Relaxed structures from a DFT study of Fe on Si's site at the Lomer edge dislocation in Si (Fd-3m)

They can include metastable forms and reference structures, such as a clean host or a free molecule. Learned potentials proposed many of the starting structures, and made any amorphous part.

The defect in the dipole's cell (FeSi559, charge -1, net moment 5 μB), relaxed in r2SCAN:
560
Lattice="19.118 -19.3038 -1.9265 19.1181 19.3038 1.9234 0 0 15.3992" pbc="T T T"
Si 19.201 -17.246 -0.002
Si 21.217 -15.864 -0.002
Si 17.396 -15.833 0.002
Si 15.893 -11.681 -0.002
Si 19.63 -11.736 -0.002
Si 23.469 -11.73 -0.002
Si 12.125 -11.557 -0.002
Si 25.447 -10.365 -0.002
Si 10.193 -10.293 -0.001
Si 14.049 -10.293 -0.001
Si 17.782 -10.318 -0.002
Si 21.551 -10.342 -0.003
Si 8.272 -6.472 -0.001
Si 12.113 -6.472 -0.001
Si 15.824 -6.309 -0.001
Si 19.528 -6.192 -0.002
Si 23.398 -6.159 -0.003
Si 27.352 -6.035 0.003
Si 31.271 -6.035 0.004
Si 10.192 -5.238 -0.001
Si 6.49 -5.022 -0.001
Si 13.896 -5.022 -0.001
Si 17.575 -4.814 -0.002
Si 21.391 -4.803 -0.003
Si 25.287 -4.73 -0.012
Si 33.336 -4.731 -0.012
Si 29.312 -4.597 -0.025
Si 9.002 -1.243 -0.001
Si 11.383 -1.244 -0.001
Si 5.413 -0.763 0
Si 14.972 -0.762 -0.002
Si 1.545 -0.705 0
Si 18.841 -0.705 -0.001
Si 22.712 -0.661 -0.003
Si 35.912 -0.66 -0.004
Si 26.62 -0.535 -0.019
Si 32.005 -0.535 -0.019
Si 18.848 -18.591 1.922
Si 17.583 -14.48 1.926
Si 21.396 -14.494 1.923
Si 19.533 -13.102 1.924
Si 23.395 -13.133 1.923
Si 15.824 -12.994 1.923
Si 10.193 -9.012 1.924
Si 14.049 -9.009 1.923
Si 17.782 -8.982 1.923
Si 21.552 -8.951 1.922
Si 25.446 -8.935 1.926
Si 29.311 -8.92 1.922
Si 8.261 -7.747 1.924
Si 12.124 -7.747 1.924
Si 15.892 -7.622 1.924
Si 19.625 -7.56 1.923
Si 23.469 -7.564 1.921
Si 27.366 -7.484 1.921
Si 10.192 -3.992 1.924
Si 6.582 -3.721 1.924
Si 13.804 -3.72 1.923
Si 17.387 -3.457 1.923
Si 21.214 -3.432 1.922
Si 25.162 -3.337 1.917
Si 33.461 -3.338 1.917
Si 29.312 -3.118 1.893
Si 8.504 -2.477 1.923
Si 11.881 -2.477 1.924
Si 4.986 -2.097 1.924
Si 15.399 -2.096 1.923
Si 19.195 -2.05 1.923
Si 23.054 -2.017 1.92
Si 35.569 -2.016 1.919
Si 27.053 -1.886 1.904
Si 31.57 -1.886 1.904
Si 7.939 1.898 1.924
Si 12.446 1.898 1.924
Si 3.94 2.025 1.925
Si 16.446 2.025 1.924
Si 20.304 2.058 1.923
Si 24.09 2.109 1.928
Si 34.534 2.11 1.926
Si 27.624 2.473 1.913
Si 30.999 2.472 1.914
Si 10.192 3.114 1.924
Si 6.045 3.346 1.924
Si 14.341 3.345 1.924
Si 18.287 3.44 1.924
Si 22.109 3.469 1.927
Si 25.701 3.719 1.922
Si 32.922 3.719 1.921
Si 29.312 3.989 1.921
Si 8.257 7.488 1.924
Si 12.129 7.488 1.924
Si 16.035 7.572 1.924
Si 19.876 7.566 1.924
Si 23.612 7.623 1.922
Si 27.38 7.746 1.922
Si 10.193 8.933 1.923
Si 14.057 8.938 1.924
Si 17.953 8.96 1.924
Si 21.723 8.985 1.923
Si 25.456 9.009 1.923
Si 23.68 12.995 1.923
Si 16.107 13.143 1.924
Si 19.976 13.111 1.924
Si 18.113 14.5 1.922
Si 21.929 14.489 1.923
Si 19.198 -17.248 3.847
Si 21.214 -15.866 3.847
Si 17.389 -15.84 3.847
Si 15.892 -11.681 3.848
Si 19.63 -11.735 3.848
Si 23.468 -11.732 3.849
Si 12.125 -11.558 3.848
Si 25.445 -10.368 3.85
Si 10.193 -10.293 3.849
Si 14.048 -10.293 3.848
Si 17.781 -10.319 3.848
Si 21.552 -10.341 3.847
Si 8.272 -6.472 3.849
Si 12.114 -6.471 3.848
Si 15.825 -6.308 3.848
Si 19.53 -6.192 3.847
Si 23.398 -6.162 3.846
Si 27.352 -6.029 3.843
Si 31.272 -6.029 3.843
Si 10.192 -5.238 3.849
Si 6.489 -5.022 3.849
Si 13.897 -5.022 3.848
Si 17.577 -4.814 3.847
Si 21.394 -4.803 3.847
Si 25.289 -4.733 3.844
Si 33.335 -4.734 3.844
Si 29.312 -4.558 3.839
Si 9.002 -1.243 3.848
Si 11.384 -1.243 3.849
Si 5.41 -0.764 3.849
Si 14.975 -0.763 3.848
Si 1.539 -0.707 3.849
Si 18.847 -0.707 3.848
Si 22.721 -0.665 3.847
Si 35.902 -0.665 3.845
Si 26.664 -0.547 3.839
Si 31.96 -0.547 3.839
Si 7.545 0.547 3.849
Si 12.84 0.547 3.848
Si 3.603 0.67 3.849
Si 16.782 0.67 3.848
Si 20.657 0.713 3.847
Si 24.529 0.769 3.846
Si 34.095 0.77 3.845
Si 28.12 1.245 3.844
Si 30.503 1.244 3.844
Si 10.193 4.576 3.849
Si 6.17 4.744 3.849
Si 14.216 4.743 3.849
Si 18.109 4.81 3.849
Si 25.609 5.021 3.846
Si 33.014 5.022 3.846
Si 29.312 5.235 3.846
Si 8.231 6.04 3.849
Si 12.155 6.04 3.849
Si 16.108 6.17 3.849
Si 19.972 6.2 3.85
Si 23.681 6.31 3.847
Si 27.392 6.471 3.847
Si 31.232 6.471 3.847
Si 21.723 10.321 3.848
Si 25.456 10.294 3.848
Si 17.953 10.351 3.849
Si 16.036 11.738 3.847
Si 19.878 11.743 3.848
Si 23.613 11.682 3.848
Si 12.139 11.82 3.848
Si 22.117 15.846 3.848
Si 18.291 15.872 3.847
Si 20.309 17.253 3.847
Si 21.923 4.822 3.851
Si 14.059 10.368 3.853
Si 18.848 -18.591 5.773
Si 17.582 -14.481 5.77
Si 21.394 -14.496 5.772
Si 19.533 -13.103 5.771
Si 23.393 -13.136 5.772
Si 15.824 -12.994 5.773
Si 10.193 -9.012 5.774
Si 14.049 -9.009 5.773
Si 17.782 -8.982 5.773
Si 21.553 -8.951 5.772
Si 25.45 -8.929 5.772
Si 29.311 -8.919 5.772
Si 8.261 -7.747 5.774
Si 12.125 -7.747 5.773
Si 15.892 -7.622 5.773
Si 19.626 -7.56 5.772
Si 23.47 -7.563 5.772
Si 27.375 -7.473 5.772
Si 10.192 -3.991 5.773
Si 6.582 -3.721 5.774
Si 13.804 -3.72 5.773
Si 17.388 -3.457 5.772
Si 21.216 -3.433 5.772
Si 25.164 -3.339 5.772
Si 33.46 -3.34 5.772
Si 29.312 -3.107 5.772
Si 8.504 -2.477 5.773
Si 11.881 -2.477 5.774
Si 4.985 -2.097 5.774
Si 15.4 -2.096 5.773
Si 19.197 -2.051 5.773
Si 23.056 -2.017 5.773
Si 35.566 -2.017 5.771
Si 27.058 -1.888 5.772
Si 31.566 -1.889 5.772
Si 7.938 1.897 5.773
Si 12.447 1.897 5.773
Si 3.938 2.024 5.774
Si 16.448 2.024 5.773
Si 20.307 2.056 5.773
Si 24.104 2.099 5.773
Si 34.52 2.1 5.771
Si 27.624 2.475 5.772
Si 31 2.475 5.772
Si 10.192 3.113 5.773
Si 6.043 3.345 5.773
Si 14.342 3.345 5.774
Si 18.29 3.438 5.773
Si 22.116 3.463 5.773
Si 25.702 3.721 5.772
Si 32.921 3.721 5.772
Si 29.312 3.991 5.772
Si 8.257 7.488 5.774
Si 12.129 7.488 5.774
Si 16.036 7.571 5.776
Si 19.875 7.568 5.773
Si 23.613 7.623 5.773
Si 27.38 7.745 5.772
Si 10.193 8.934 5.773
Si 14.059 8.935 5.776
Si 17.952 8.961 5.774
Si 21.723 8.985 5.773
Si 25.457 9.009 5.772
Si 23.679 12.995 5.772
Si 16.107 13.141 5.773
Si 19.974 13.111 5.773
Si 18.11 14.501 5.772
Si 21.927 14.489 5.773
Si 19.201 -17.246 7.697
Si 21.216 -15.865 7.697
Si 17.396 -15.834 7.694
Si 15.892 -11.681 7.698
Si 19.629 -11.737 7.697
Si 23.468 -11.732 7.695
Si 12.125 -11.558 7.698
Si 25.445 -10.368 7.694
Si 10.193 -10.293 7.698
Si 14.048 -10.294 7.698
Si 17.781 -10.319 7.698
Si 21.551 -10.342 7.697
Si 8.272 -6.472 7.699
Si 12.114 -6.471 7.698
Si 15.825 -6.308 7.698
Si 19.53 -6.192 7.697
Si 23.398 -6.162 7.698
Si 27.352 -6.028 7.701
Si 31.272 -6.029 7.702
Si 10.192 -5.238 7.698
Si 6.489 -5.022 7.698
Si 13.897 -5.022 7.698
Si 17.577 -4.814 7.698
Si 21.394 -4.803 7.698
Si 25.289 -4.733 7.7
Si 33.335 -4.734 7.7
Si 29.312 -4.558 7.706
Si 9.002 -1.243 7.698
Si 11.384 -1.244 7.699
Si 5.41 -0.764 7.699
Si 14.975 -0.763 7.697
Si 1.539 -0.707 7.699
Si 18.847 -0.707 7.698
Si 22.721 -0.665 7.699
Si 35.902 -0.665 7.697
Si 26.664 -0.547 7.706
Si 31.96 -0.547 7.705
Si 7.545 0.547 7.698
Si 12.84 0.547 7.698
Si 3.603 0.67 7.699
Si 16.782 0.67 7.698
Si 20.657 0.713 7.698
Si 24.529 0.769 7.699
Si 34.095 0.77 7.698
Si 28.12 1.245 7.7
Si 30.503 1.244 7.7
Si 10.193 4.575 7.698
Si 6.17 4.744 7.698
Si 14.216 4.743 7.698
Si 18.11 4.808 7.698
Si 21.923 4.822 7.695
Si 25.609 5.021 7.698
Si 33.014 5.021 7.698
Si 29.312 5.235 7.698
Si 8.231 6.039 7.698
Si 12.154 6.039 7.698
Si 16.11 6.167 7.698
Si 19.972 6.2 7.696
Si 23.681 6.31 7.697
Si 27.392 6.47 7.697
Si 31.232 6.471 7.697
Si 21.722 10.321 7.697
Si 25.455 10.294 7.697
Si 14.055 10.375 7.699
Si 17.952 10.351 7.699
Si 16.035 11.739 7.699
Si 19.877 11.743 7.698
Si 23.612 11.682 7.697
Si 12.13 11.831 7.699
Si 22.116 15.846 7.698
Si 18.289 15.871 7.698
Si 20.307 17.253 7.697
Si 18.854 -18.59 9.622
Si 17.583 -14.481 9.622
Si 21.396 -14.493 9.622
Si 19.533 -13.103 9.622
Si 23.395 -13.133 9.621
Si 15.824 -12.994 9.623
Si 10.193 -9.012 9.623
Si 14.049 -9.009 9.623
Si 17.782 -8.983 9.622
Si 21.552 -8.951 9.622
Si 25.446 -8.936 9.618
Si 29.311 -8.92 9.623
Si 8.261 -7.748 9.623
Si 12.124 -7.747 9.623
Si 15.892 -7.622 9.623
Si 19.625 -7.56 9.622
Si 23.468 -7.565 9.623
Si 27.366 -7.484 9.623
Si 10.192 -3.992 9.623
Si 6.582 -3.721 9.623
Si 13.804 -3.72 9.623
Si 17.387 -3.457 9.622
Si 21.214 -3.432 9.623
Si 25.162 -3.337 9.627
Si 33.462 -3.338 9.627
Si 8.504 -2.477 9.623
Si 11.881 -2.477 9.623
Si 4.986 -2.097 9.624
Si 15.399 -2.096 9.623
Si 19.195 -2.05 9.623
Si 23.054 -2.017 9.625
Si 35.569 -2.016 9.624
Si 27.054 -1.886 9.641
Si 31.571 -1.886 9.64
Si 7.939 1.898 9.623
Si 12.446 1.897 9.623
Si 3.94 2.024 9.623
Si 16.447 2.024 9.622
Si 20.304 2.057 9.622
Si 24.09 2.109 9.618
Si 34.533 2.11 9.616
Si 27.624 2.472 9.63
Si 30.999 2.472 9.63
Si 10.192 3.114 9.623
Si 6.044 3.346 9.623
Si 14.341 3.345 9.623
Si 18.288 3.439 9.623
Si 22.109 3.469 9.619
Si 25.702 3.719 9.623
Si 32.922 3.719 9.622
Si 29.312 3.989 9.624
Si 8.257 7.488 9.623
Si 12.129 7.488 9.623
Si 16.036 7.57 9.621
Si 19.876 7.566 9.622
Si 23.612 7.623 9.622
Si 27.38 7.746 9.622
Si 10.193 8.934 9.624
Si 14.059 8.935 9.621
Si 17.953 8.96 9.623
Si 21.723 8.985 9.622
Si 25.456 9.009 9.622
Si 23.679 12.995 9.622
Si 16.107 13.141 9.624
Si 19.974 13.111 9.623
Si 18.11 14.501 9.624
Si 21.927 14.489 9.623
Si 29.313 -3.118 9.652
Si 19.202 -17.245 11.547
Si 21.217 -15.864 11.547
Si 17.394 -15.836 11.547
Si 15.893 -11.681 11.548
Si 19.63 -11.736 11.547
Si 23.469 -11.73 11.546
Si 12.126 -11.558 11.548
Si 25.447 -10.365 11.546
Si 10.193 -10.293 11.548
Si 14.049 -10.294 11.548
Si 17.782 -10.319 11.548
Si 21.552 -10.342 11.547
Si 8.272 -6.472 11.548
Si 12.113 -6.472 11.548
Si 15.824 -6.309 11.547
Si 19.529 -6.192 11.547
Si 23.399 -6.16 11.547
Si 27.352 -6.035 11.541
Si 31.272 -6.035 11.541
Si 10.193 -5.238 11.548
Si 6.49 -5.023 11.548
Si 13.896 -5.022 11.548
Si 17.575 -4.814 11.547
Si 21.391 -4.803 11.548
Si 9.002 -1.243 11.548
Si 11.383 -1.244 11.548
Si 5.413 -0.763 11.548
Si 14.972 -0.763 11.547
Si 1.545 -0.706 11.548
Si 18.841 -0.706 11.547
Si 22.712 -0.661 11.549
Si 35.912 -0.66 11.547
Si 7.547 0.547 11.548
Si 12.838 0.547 11.548
Si 3.607 0.671 11.549
Si 16.779 0.671 11.547
Si 20.651 0.714 11.547
Si 24.512 0.782 11.538
Si 34.112 0.783 11.537
Si 10.193 4.576 11.548
Si 6.17 4.744 11.548
Si 14.215 4.743 11.548
Si 18.109 4.81 11.548
Si 21.923 4.821 11.547
Si 25.608 5.02 11.548
Si 33.015 5.021 11.547
Si 29.312 5.237 11.547
Si 8.231 6.04 11.548
Si 12.154 6.04 11.548
Si 16.108 6.17 11.548
Si 19.972 6.2 11.547
Si 23.68 6.31 11.547
Si 27.391 6.47 11.547
Si 31.233 6.471 11.546
Si 21.723 10.321 11.547
Si 25.456 10.293 11.547
Si 14.059 10.368 11.544
Si 17.953 10.351 11.548
Si 16.036 11.738 11.549
Si 19.878 11.743 11.548
Si 23.613 11.681 11.547
Si 12.139 11.82 11.549
Si 22.117 15.846 11.548
Si 18.291 15.872 11.549
Si 20.309 17.253 11.548
Si 25.287 -4.73 11.556
Si 33.336 -4.731 11.556
Si 29.312 -4.597 11.57
Si 26.62 -0.535 11.564
Si 32.005 -0.535 11.564
Si 28.117 1.228 11.551
Si 30.507 1.227 11.551
Si 18.854 -18.59 13.473
Si 17.583 -14.481 13.473
Si 21.396 -14.493 13.472
Si 19.533 -13.103 13.472
Si 23.396 -13.133 13.472
Si 15.824 -12.994 13.472
Si 10.193 -9.012 13.473
Si 14.049 -9.009 13.473
Si 17.782 -8.982 13.472
Si 21.553 -8.95 13.472
Si 25.45 -8.93 13.472
Si 29.312 -8.919 13.472
Si 8.261 -7.747 13.473
Si 12.125 -7.747 13.473
Si 15.892 -7.622 13.473
Si 19.626 -7.56 13.472
Si 23.47 -7.563 13.472
Si 27.372 -7.477 13.472
Si 10.192 -3.992 13.473
Si 6.585 -3.721 13.473
Si 13.801 -3.721 13.473
Si 17.378 -3.457 13.472
Si 21.194 -3.432 13.472
Si 25.129 -3.314 13.472
Si 33.495 -3.315 13.472
Fe 29.313 -3.016 13.472
Si 8.505 -2.477 13.473
Si 11.88 -2.477 13.473
Si 4.991 -2.097 13.474
Si 15.394 -2.096 13.472
Si 19.183 -2.05 13.472
Si 23.029 -2.021 13.472
Si 35.594 -2.02 13.471
Si 27.013 -1.884 13.472
Si 31.612 -1.884 13.472
Si 7.94 1.898 13.473
Si 12.446 1.898 13.473
Si 3.94 2.025 13.473
Si 16.446 2.025 13.473
Si 20.303 2.058 13.472
Si 24.093 2.105 13.472
Si 34.531 2.106 13.471
Si 27.627 2.473 13.471
Si 30.997 2.472 13.472
Si 10.192 3.114 13.473
Si 6.045 3.346 13.473
Si 14.34 3.345 13.473
Si 18.287 3.44 13.473
Si 22.112 3.467 13.473
Si 25.702 3.717 13.472
Si 32.921 3.717 13.471
Si 29.312 3.991 13.472
Si 8.257 7.488 13.473
Si 12.129 7.488 13.473
Si 16.035 7.572 13.473
Si 19.876 7.566 13.473
Si 23.612 7.623 13.472
Si 27.379 7.745 13.472
Si 10.193 8.933 13.474
Si 14.057 8.938 13.473
Si 17.953 8.96 13.473
Si 21.723 8.985 13.472
Si 25.456 9.009 13.472
Si 23.68 12.994 13.472
Si 16.107 13.143 13.473
Si 19.975 13.111 13.472
Si 18.113 14.5 13.474
Si 21.929 14.489 13.473
Si 7.547 0.547 15.398
Si 12.838 0.547 15.398
Si 3.607 0.671 15.399
Si 16.779 0.671 15.398
Si 20.651 0.714 15.398
Si 24.512 0.782 15.407
Si 34.112 0.783 15.405
Si 28.117 1.228 15.392
Si 30.507 1.228 15.393
Si 10.193 4.576 15.398
Si 6.17 4.744 15.398
Si 14.215 4.744 15.398
Si 18.109 4.81 15.398
Si 21.923 4.821 15.398
Si 25.608 5.021 15.396
Si 33.015 5.021 15.395
Si 29.312 5.237 15.396
Si 8.231 6.04 15.398
Si 12.155 6.04 15.398
Si 16.108 6.17 15.398
Si 19.972 6.2 15.398
Si 23.68 6.31 15.397
Si 27.391 6.47 15.397
Si 31.233 6.471 15.396
Si 21.722 10.322 15.397
Si 25.455 10.294 15.397
Si 14.055 10.373 15.398
Si 17.952 10.351 15.398
Si 16.035 11.739 15.398
Si 19.878 11.743 15.398
Si 23.612 11.682 15.397
Si 12.133 11.827 15.398
Si 22.125 15.845 15.397
Si 18.311 15.872 15.398
Si 20.321 17.254 15.397
